Relaxed crystal structures

GeO2 (P42/mnm), relaxed in r2SCAN+rVV10:
{"group": "P4_2/mnm", "cell": {"a": 4.397, "c": 2.869}, "sites": [["Ge", "2a", 0, 0, 0], ["O", "4f", 0.3057, 0.3057, 0]]}

GeO2 (P3121), relaxed in r2SCAN+rVV10:
{"group": "P3_121", "cell": {"a": 4.924, "c": 5.649}, "sites": [["Ge", "3a", 0.447, 0, "1/3"], ["O", "6c", 0.392, 0.3086, 0.2465]]}
